Relaxed structures from a DFT study of SiMe3(NHSiMe3) adsorbed on TiN(111), with a full layer of O in the places of the next N

They can include metastable forms and reference structures, such as a clean host or a free molecule. Learned potentials proposed many of the starting structures, and made any amorphous part.

A slab (C6H19N58O38Si2Ti76), relaxed in r2SCAN+rVV10 with the first 76 atoms held:
199
Lattice="13.0203 0 0 -6.5102 11.2759 0 0 0 33" pbc="T T F"
O 1.713 0.198 5
O 6.853 0.791 5
O 11.992 1.385 5
O 4.112 1.978 5
O 9.251 2.572 5
O 1.371 3.165 5
O 6.51 3.759 5
O -1.371 4.352 5
O 3.769 4.946 5
O 8.909 5.539 5
O 1.028 6.133 5
O 6.168 6.726 5
O -1.713 7.319 5
O 3.426 7.913 5
O -4.454 8.506 5
O 0.685 9.1 5
O 5.825 9.693 5
O -2.056 10.287 5
O 3.084 10.88 5
Ti 3.426 0.396 5.95
Ti 8.566 0.989 5.95
Ti 0.685 1.583 5.95
Ti 5.825 2.176 5.95
Ti 10.964 2.769 5.95
Ti 3.084 3.363 5.95
Ti 8.223 3.957 5.95
Ti 0.343 4.55 5.95
Ti 5.482 5.143 5.95
Ti -2.398 5.737 5.95
Ti 2.741 6.33 5.95
Ti 7.881 6.924 5.95
Ti 0 7.517 5.95
Ti 5.14 8.111 5.95
Ti -2.741 8.704 5.95
Ti 2.398 9.298 5.95
Ti -5.482 9.891 5.95
Ti -0.343 10.485 5.95
Ti 4.797 11.078 5.95
N 0 0 7.17
N 5.14 0.594 7.17
N 10.279 1.187 7.17
N 2.398 1.78 7.17
N 7.538 2.374 7.17
N -0.343 2.967 7.17
N 4.797 3.561 7.17
N 9.937 4.154 7.17
N 2.056 4.748 7.17
N 7.195 5.341 7.17
N -0.685 5.935 7.17
N 4.454 6.528 7.17
N -3.426 7.122 7.17
N 1.713 7.715 7.17
N 6.853 8.309 7.17
N -1.028 8.902 7.17
N 4.112 9.495 7.17
N -3.769 10.089 7.17
N 1.371 10.682 7.17
Ti 1.713 0.198 8.389
Ti 6.853 0.791 8.389
Ti 11.992 1.385 8.389
Ti 4.112 1.978 8.389
Ti 9.251 2.572 8.389
Ti 1.371 3.165 8.389
Ti 6.51 3.759 8.389
Ti -1.371 4.352 8.389
Ti 3.769 4.946 8.389
Ti 8.909 5.539 8.389
Ti 1.028 6.133 8.389
Ti 6.168 6.726 8.389
Ti -1.713 7.319 8.389
Ti 3.426 7.913 8.389
Ti -4.454 8.506 8.389
Ti 0.685 9.1 8.389
Ti 5.825 9.693 8.389
Ti -2.056 10.287 8.389
Ti 3.084 10.88 8.389
N 3.427 0.395 9.606
N 8.566 0.988 9.607
N 0.685 1.582 9.607
N 5.825 2.175 9.607
N 10.964 2.769 9.607
N 3.084 3.362 9.607
N 8.223 3.956 9.607
N 0.343 4.549 9.607
N 5.482 5.142 9.607
N -2.398 5.735 9.606
N 2.741 6.329 9.607
N 7.88 6.922 9.606
N 0 7.516 9.606
N 5.139 8.11 9.607
N -2.741 8.703 9.606
N 2.398 9.297 9.606
N -5.482 9.89 9.606
N -0.342 10.484 9.606
N 4.797 11.077 9.607
Ti 5.14 0.592 10.813
Ti 10.28 1.186 10.813
Ti 2.398 1.779 10.812
Ti 7.538 2.373 10.814
Ti -0.343 2.966 10.812
Ti 4.797 3.56 10.814
Ti 9.936 4.152 10.813
Ti 2.056 4.746 10.813
Ti 7.195 5.339 10.813
Ti -0.685 5.933 10.812
Ti 4.454 6.526 10.811
Ti -3.427 7.119 10.811
Ti 1.714 7.714 10.812
Ti 6.853 8.307 10.812
Ti -1.028 8.9 10.811
Ti 4.112 9.494 10.812
Ti -3.769 10.088 10.811
Ti 1.371 10.681 10.812
Ti -6.51 11.274 10.812
N 1.714 0.196 12.055
N 6.854 0.789 12.055
N 11.993 1.383 12.056
N 4.112 1.977 12.056
N 9.252 2.57 12.056
N 1.371 3.163 12.056
N 6.511 3.757 12.056
N -1.37 4.35 12.056
N 3.77 4.943 12.056
N 8.909 5.537 12.056
N 1.029 6.129 12.055
N 6.168 6.723 12.055
N -1.713 7.316 12.053
N 3.427 7.911 12.055
N -4.456 8.503 12.053
N 0.686 9.098 12.054
N 5.825 9.691 12.055
N -2.055 10.286 12.053
N 3.085 10.878 12.055
Ti 3.432 0.394 13.296
Ti 8.57 0.986 13.295
Ti 0.689 1.578 13.297
Ti 5.83 2.172 13.297
Ti 10.968 2.766 13.298
Ti 3.089 3.358 13.301
Ti 8.227 3.952 13.298
Ti 0.347 4.545 13.301
Ti 5.486 5.139 13.297
Ti -2.394 5.734 13.299
Ti 2.746 6.325 13.296
Ti 7.885 6.92 13.301
Ti 0.005 7.512 13.294
Ti 5.144 8.106 13.297
Ti -2.737 8.699 13.286
Ti 2.402 9.294 13.303
Ti -5.48 9.888 13.295
Ti -0.338 10.483 13.295
Ti 4.801 11.075 13.299
O 5.141 0.59 14.222
O 10.28 1.184 14.223
O 2.398 1.779 14.221
O 7.539 2.37 14.226
O -0.342 2.965 14.223
O 4.797 3.557 14.226
O 9.937 4.153 14.225
O 2.056 4.744 14.224
O 7.197 5.34 14.226
O -0.684 5.931 14.22
O 4.455 6.526 14.224
O -3.427 7.12 14.221
O 1.713 7.713 14.223
O 6.851 8.306 14.219
O -1.031 8.896 14.217
O 4.111 9.492 14.223
O -3.768 10.084 14.218
O 1.373 10.679 14.219
O 6.511 11.272 14.223
H -1.554 7.679 16.443
H -4.32 9.026 16.416
H -0.531 9.789 16.452
H -3.342 11.169 16.472
H 6.68 0.087 16.818
H 3.984 1.413 16.839
H -2.325 6.16 16.889
H 7.97 7.489 16.867
C 3.537 0.521 17.287
C -1.885 7.077 17.293
C -4.604 8.404 17.268
C -0.253 10.46 17.267
H 7.646 8.941 17.827
H 0.534 9.966 17.843
H 2.671 0.833 17.876
H -0.997 6.803 17.868
Si -3.126 8.003 18.343
Si -1.728 10.875 18.338
N -2.427 9.44 19.02
H 5.779 1.602 19.403
H 8.908 6.001 19.42
C 5.326 0.676 19.765
C -3.667 6.933 19.776
H -2.439 9.447 20.031
H 6.069 0.168 20.386
H 4.484 0.951 20.405
H -2.824 6.669 20.419
H 8.605 7.439 20.392

A slab (C6H19N58O38Si2Ti76), relaxed in rev-vdW-DF2 with the first 76 atoms held:
199
Lattice="13.0385 0 0 -6.5193 11.2917 0 0 0 33.0462" pbc="T T F"
O 1.715 0.198 5.007
O 6.863 0.792 5.007
O 12.009 1.387 5.007
O 4.118 1.981 5.007
O 9.264 2.576 5.007
O 1.373 3.169 5.007
O 6.519 3.764 5.007
O -1.373 4.358 5.007
O 3.774 4.953 5.007
O 8.921 5.547 5.007
O 1.029 6.142 5.007
O 6.177 6.735 5.007
O -1.715 7.329 5.007
O 3.431 7.924 5.007
O -4.46 8.518 5.007
O 0.686 9.113 5.007
O 5.833 9.707 5.007
O -2.059 10.301 5.007
O 3.088 10.895 5.007
Ti 3.431 0.397 5.958
Ti 8.578 0.99 5.958
Ti 0.686 1.585 5.958
Ti 5.833 2.179 5.958
Ti 10.979 2.773 5.958
Ti 3.088 3.368 5.958
Ti 8.234 3.962 5.958
Ti 0.344 4.556 5.958
Ti 5.49 5.15 5.958
Ti -2.401 5.745 5.958
Ti 2.745 6.339 5.958
Ti 7.892 6.934 5.958
Ti 0 7.527 5.958
Ti 5.147 8.122 5.958
Ti -2.745 8.716 5.958
Ti 2.401 9.311 5.958
Ti -5.49 9.905 5.958
Ti -0.344 10.5 5.958
Ti 4.804 11.094 5.958
N 0 0 7.18
N 5.147 0.595 7.18
N 10.293 1.189 7.18
N 2.401 1.782 7.18
N 7.549 2.377 7.18
N -0.344 2.971 7.18
N 4.804 3.566 7.18
N 9.951 4.16 7.18
N 2.059 4.755 7.18
N 7.205 5.348 7.18
N -0.686 5.943 7.18
N 4.46 6.537 7.18
N -3.431 7.132 7.18
N 1.715 7.726 7.18
N 6.863 8.321 7.18
N -1.029 8.915 7.18
N 4.118 9.508 7.18
N -3.774 10.103 7.18
N 1.373 10.697 7.18
Ti 1.715 0.198 8.401
Ti 6.863 0.792 8.401
Ti 12.009 1.387 8.401
Ti 4.118 1.981 8.401
Ti 9.264 2.576 8.401
Ti 1.373 3.169 8.401
Ti 6.519 3.764 8.401
Ti -1.373 4.358 8.401
Ti 3.774 4.953 8.401
Ti 8.921 5.547 8.401
Ti 1.029 6.142 8.401
Ti 6.177 6.735 8.401
Ti -1.715 7.329 8.401
Ti 3.431 7.924 8.401
Ti -4.46 8.518 8.401
Ti 0.686 9.113 8.401
Ti 5.833 9.707 8.401
Ti -2.059 10.301 8.401
Ti 3.088 10.895 8.401
N 3.422 0.4 9.623
N 8.561 0.988 9.611
N 0.686 1.585 9.621
N 5.832 2.179 9.62
N 10.988 2.773 9.624
N 3.083 3.36 9.624
N 8.24 3.96 9.624
N 0.343 4.546 9.622
N 5.487 5.146 9.623
N -2.402 5.743 9.621
N 2.751 6.356 9.61
N 7.89 6.938 9.624
N -0.002 7.522 9.625
N 5.148 8.122 9.619
N -2.734 8.702 9.611
N 2.409 9.312 9.624
N -5.493 9.912 9.624
N -0.347 10.505 9.625
N 4.812 11.1 9.622
Ti 5.12 0.604 10.837
Ti 10.255 1.186 10.799
Ti 7.541 2.375 10.833
Ti 4.791 3.553 10.843
Ti 9.964 4.155 10.845
Ti 2.073 4.79 10.796
Ti 7.205 5.347 10.812
Ti -0.682 5.917 10.834
Ti 4.465 6.543 10.831
Ti -3.425 7.124 10.835
Ti 1.712 7.732 10.83
Ti 6.859 8.335 10.844
Ti -1.023 8.916 10.83
Ti 4.14 9.527 10.834
Ti -3.751 10.069 10.797
Ti 1.371 10.691 10.831
Ti 0.015 0.037 10.886
Ti 2.363 1.776 10.884
Ti -0.318 2.939 10.888
N 1.746 0.158 12.03
N 11.963 1.383 12.032
N 1.39 3.211 12.032
N 6.855 0.791 12.075
N 4.121 1.978 12.068
N 9.264 2.566 12.069
N 6.517 3.764 12.074
N -1.373 4.359 12.072
N 3.768 4.958 12.064
N 8.922 5.543 12.075
N 1.037 6.141 12.066
N 6.178 6.734 12.072
N -1.712 7.323 12.076
N 3.435 7.929 12.073
N -4.45 8.52 12.067
N 0.687 9.113 12.077
N 5.834 9.703 12.066
N -2.062 10.291 12.069
N 3.083 10.902 12.067
Ti 3.399 0.389 13.228
Ti 11.003 2.74 13.235
Ti 3.051 3.361 13.215
Ti 0.367 4.528 13.231
Ti -5.473 9.934 13.224
Ti 4.822 11.124 13.217
Ti 8.613 0.998 13.342
Ti 8.245 3.962 13.313
Ti 5.491 5.14 13.313
Ti 2.739 6.307 13.34
Ti 7.887 6.933 13.31
Ti -0.005 7.52 13.315
Ti 5.158 8.149 13.342
Ti -2.766 8.739 13.347
Ti 2.416 9.306 13.319
Ti -0.34 10.507 13.318
Ti 5.804 2.171 13.352
Ti -2.379 5.719 13.354
O 6.862 8.316 14.246
O 5.144 0.592 14.258
O 10.301 1.187 14.267
O 7.542 2.37 14.253
O 4.801 3.565 14.252
O 9.951 4.157 14.253
O 2.054 4.752 14.254
O 7.204 5.347 14.256
O -0.683 5.941 14.255
O 4.459 6.542 14.252
O -3.426 7.129 14.253
O 1.721 7.722 14.254
O -1.033 8.913 14.256
O 4.12 9.51 14.255
O -3.777 10.109 14.272
O 1.375 10.7 14.256
O 0.002 0.001 14.407
O 2.413 1.777 14.417
O -0.339 2.97 14.428
Ti 0.697 1.58 14.959
H 10.945 0.275 16.227
H 3.407 3.546 16.196
H 6.717 9.185 16.484
H -4.817 10.101 16.464
H 3.684 0.543 16.776
H 1.963 4.408 16.767
N 0.662 1.563 17.11
C 2.784 3.743 17.076
C -5.674 9.829 17.097
C 11.132 0.096 17.293
H -0.048 2.3 17.267
H 4.125 10.433 17.547
C 3.466 0.817 17.821
H 3.403 4.305 17.795
Si 6.413 11.288 17.765
H 10.622 0.889 17.863
Si 2.209 2.189 17.924
H -5.287 9.224 17.932
H 4.41 1.176 18.261
H -3.351 11.2 18.364
C 6.476 11.234 19.641
C 1.796 2.68 19.691
H 0.897 3.315 19.733
H 5.876 10.355 19.933
H -5.552 11.082 20.043
H 12.546 0.821 20.125
H 2.634 3.29 20.065
H 1.657 1.843 20.383

A slab (C6H19N58O38Si2Ti76), relaxed in vdW-DF2 with the first 76 atoms held:
199
Lattice="13.3432 0 0 -6.6716 11.5556 0 0 0 33.8184" pbc="T T F"
O 1.756 0.203 5.124
O 7.023 0.811 5.124
O 12.289 1.419 5.124
O 4.214 2.027 5.124
O 9.48 2.636 5.124
O 1.405 3.243 5.124
O 6.671 3.852 5.124
O -1.405 4.46 5.124
O 3.862 5.069 5.124
O 9.13 5.676 5.124
O 1.054 6.285 5.124
O 6.321 6.893 5.124
O -1.756 7.5 5.124
O 3.511 8.109 5.124
O -4.564 8.717 5.124
O 0.702 9.326 5.124
O 5.97 9.933 5.124
O -2.107 10.542 5.124
O 3.16 11.15 5.124
Ti 3.511 0.406 6.098
Ti 8.778 1.014 6.098
Ti 0.702 1.622 6.098
Ti 5.97 2.23 6.098
Ti 11.236 2.838 6.098
Ti 3.16 3.446 6.098
Ti 8.427 4.055 6.098
Ti 0.351 4.663 6.098
Ti 5.618 5.271 6.098
Ti -2.457 5.879 6.098
Ti 2.809 6.487 6.098
Ti 8.076 7.096 6.098
Ti 0 7.703 6.098
Ti 5.267 8.312 6.098
Ti -2.809 8.92 6.098
Ti 2.458 9.529 6.098
Ti -5.618 10.136 6.098
Ti -0.352 10.745 6.098
Ti 4.916 11.353 6.098
N 0 0 7.348
N 5.268 0.609 7.348
N 10.534 1.216 7.348
N 2.458 1.824 7.348
N 7.725 2.433 7.348
N -0.352 3.041 7.348
N 4.916 3.649 7.348
N 10.183 4.257 7.348
N 2.107 4.866 7.348
N 7.373 5.473 7.348
N -0.702 6.082 7.348
N 4.564 6.69 7.348
N -3.511 7.299 7.348
N 1.756 7.906 7.348
N 7.023 8.515 7.348
N -1.054 9.123 7.348
N 4.214 9.73 7.348
N -3.862 10.339 7.348
N 1.405 10.947 7.348
Ti 1.756 0.203 8.597
Ti 7.023 0.811 8.597
Ti 12.289 1.419 8.597
Ti 4.214 2.027 8.597
Ti 9.48 2.636 8.597
Ti 1.405 3.243 8.597
Ti 6.671 3.852 8.597
Ti -1.405 4.46 8.597
Ti 3.862 5.069 8.597
Ti 9.13 5.676 8.597
Ti 1.054 6.285 8.597
Ti 6.321 6.893 8.597
Ti -1.756 7.5 8.597
Ti 3.511 8.109 8.597
Ti -4.564 8.717 8.597
Ti 0.702 9.326 8.597
Ti 5.97 9.933 8.597
Ti -2.107 10.542 8.597
Ti 3.16 11.15 8.597
N 3.502 0.408 9.847
N 8.758 1.01 9.836
N 0.701 1.622 9.843
N 5.968 2.231 9.844
N 11.243 2.84 9.85
N 3.156 3.44 9.849
N 0.352 4.653 9.847
N 5.611 5.267 9.85
N -2.458 5.877 9.846
N 2.816 6.507 9.836
N 5.268 8.312 9.844
N -2.797 8.903 9.836
N -5.622 10.142 9.849
N 4.923 11.361 9.847
N 8.434 4.051 9.851
N 8.076 7.103 9.851
N -0.003 7.695 9.852
N 2.467 9.531 9.85
N -0.358 10.752 9.851
Ti 10.483 1.218 11.049
Ti 2.126 4.912 11.047
Ti 7.372 5.475 11.045
Ti -3.835 10.295 11.046
Ti 5.228 0.626 11.087
Ti 2.401 1.814 11.149
Ti 7.707 2.43 11.091
Ti 4.901 3.632 11.1
Ti 10.2 4.254 11.105
Ti -0.698 6.042 11.086
Ti 4.57 6.704 11.09
Ti -3.5 7.286 11.095
Ti 1.747 7.919 11.088
Ti 7.014 8.534 11.1
Ti -1.044 9.126 11.086
Ti 4.246 9.756 11.084
Ti 1.399 10.935 11.087
Ti 0.021 0.052 11.152
Ti -0.315 2.996 11.156
N 1.794 0.148 12.296
N 12.226 1.414 12.299
N 1.429 3.301 12.3
N 6.668 3.856 12.35
N 3.85 5.077 12.346
N 1.067 6.281 12.348
N 6.325 6.891 12.349
N 3.518 8.12 12.349
N -4.55 8.723 12.348
N 5.968 9.928 12.349
N -2.116 10.528 12.348
N 3.154 11.162 12.347
N 7.007 0.811 12.35
N 4.219 2.025 12.351
N 9.48 2.62 12.35
N -1.406 4.463 12.357
N 9.127 5.671 12.351
N -1.75 7.488 12.352
N 0.703 9.326 12.355
Ti 3.468 0.407 13.525
Ti 11.277 2.806 13.538
Ti 3.114 3.426 13.513
Ti 0.37 4.62 13.538
Ti -5.61 10.178 13.524
Ti 4.948 11.387 13.52
Ti 8.44 4.064 13.612
Ti 5.628 5.253 13.615
Ti 8.06 7.088 13.612
Ti -0.004 7.704 13.608
Ti 2.465 9.52 13.622
Ti -0.339 10.744 13.613
Ti 8.835 1.023 13.692
Ti 5.936 2.208 13.72
Ti -2.422 5.851 13.717
Ti 2.793 6.436 13.701
Ti 5.274 8.348 13.701
Ti -2.842 8.959 13.711
O 5.265 0.611 14.57
O 10.537 1.216 14.582
O 7.712 2.421 14.562
O 4.923 3.642 14.559
O 10.182 4.264 14.562
O 2.107 4.864 14.578
O 7.371 5.472 14.563
O -0.705 6.08 14.569
O 4.56 6.699 14.561
O -3.5 7.297 14.563
O 1.768 7.897 14.562
O 7.014 8.507 14.556
O -1.07 9.12 14.564
O 4.22 9.728 14.568
O -3.865 10.341 14.591
O 1.41 10.96 14.563
O 0.011 0.022 14.727
O 2.442 1.813 14.731
O -0.332 3.019 14.755
Ti 0.714 1.614 15.32
H 11.227 0.388 16.623
H 3.567 3.51 16.591
H 6.691 9.462 16.917
H -5.098 10.269 16.902
H 3.72 0.405 16.988
H 2.123 4.337 17.17
N 0.743 1.562 17.527
C 2.947 3.683 17.469
C 7.375 10.057 17.526
C 11.392 0.254 17.691
H 0.103 2.347 17.714
C 3.587 0.665 18.041
H 4.166 10.914 17.991
Si 13.19 0.042 18.19
H 10.941 1.107 18.21
H 3.553 4.238 18.192
Si 2.382 2.086 18.283
H 4.567 0.972 18.421
H 7.713 9.433 18.359
H -3.379 11.319 18.584
C 13.226 0.004 20.081
C 2.119 2.475 20.118
H 1.245 3.113 20.279
H 5.863 10.767 20.387
H -0.461 0.933 20.542
H 2.992 3.037 20.463
H -5.809 11.309 20.492
H 2.019 1.596 20.751
